Relaxed surfaces of N3Hf4Zn2 (P-3m1)

Miller indices refer to the conventional cell with roughly a = 3.2 Å, c = 14.0 Å. A slab's termination, or an adsorbate's site, needn't be the most stable one. Unless it was free, the lattice is the bulk crystal's, which may come from another functional.

A (0001) slab with OH added as an adsorbate (HHf16N12OZn8), relaxed in RPBE with the first 20 atoms held:
38
Lattice="6.444 0 0 -3.222 5.5807 0 0 0 27.3909" pbc="T T F"
Zn 1.611 0.93 6.304
Zn 4.833 0.93 6.304
Zn 0 3.72 6.304
Zn 3.222 3.72 6.304
Hf 0 0 8.5
Hf 3.222 0 8.5
Hf -1.611 2.79 8.5
Hf 1.611 2.79 8.5
N 0 1.86 9.806
N 3.222 1.86 9.806
N -1.611 4.651 9.806
N 1.611 4.651 9.806
Hf 1.611 0.93 11.082
Hf 4.833 0.93 11.082
Hf 0 3.72 11.082
Hf 3.222 3.72 11.082
N 0 0 12.445
N 3.222 0 12.445
N -1.611 2.79 12.445
N 1.611 2.79 12.445
Hf 0 1.868 13.807
Hf 3.222 1.86 13.818
Hf -1.604 4.647 13.808
Hf 1.604 4.647 13.808
N 1.606 0.927 15.075
N 4.838 0.927 15.075
N 0 3.72 15.105
N 3.222 3.726 15.075
Hf -3.222 5.58 16.339
Hf 3.222 0.005 16.403
Hf 1.616 2.787 16.402
Hf 4.828 2.787 16.402
Zn 3.222 1.857 18.566
Zn 0 1.974 18.647
Zn -1.511 4.595 18.649
Zn 1.511 4.595 18.649
O 3.222 5.578 19.654
H 3.222 5.577 20.628

A (0001) slab with OH added as an adsorbate (HHf16N12OZn8), relaxed in RPBE with the first 20 atoms held:
38
Lattice="6.444 0 0 -3.222 5.5807 0 0 0 27.3909" pbc="T T F"
Zn 1.611 0.93 6.304
Zn 4.833 0.93 6.304
Zn 0 3.72 6.304
Zn 3.222 3.72 6.304
Hf 0 0 8.5
Hf 3.222 0 8.5
Hf -1.611 2.79 8.5
Hf 1.611 2.79 8.5
N 0 1.86 9.806
N 3.222 1.86 9.806
N -1.611 4.651 9.806
N 1.611 4.651 9.806
Hf 1.611 0.93 11.082
Hf 4.833 0.93 11.082
Hf 0 3.72 11.082
Hf 3.222 3.72 11.082
N 0 0 12.445
N 3.222 0 12.445
N -1.611 2.79 12.445
N 1.611 2.79 12.445
Hf 0 1.864 13.81
Hf 3.221 1.861 13.817
Hf -1.605 4.647 13.804
Hf 1.608 4.649 13.81
N 1.597 0.927 15.077
N 4.85 0.92 15.077
N -0.003 3.722 15.092
N 3.218 3.734 15.076
Hf 3.227 0.019 16.383
Hf 1.59 2.803 16.414
Hf 4.819 2.776 16.382
Hf -3.214 5.576 16.381
Zn 3.139 1.91 18.559
Zn -1.22 4.423 18.6
Zn 0.064 1.931 18.675
Zn 1.578 4.563 18.674
O 5.93 0.297 19.786
H -3.092 5.505 20.414
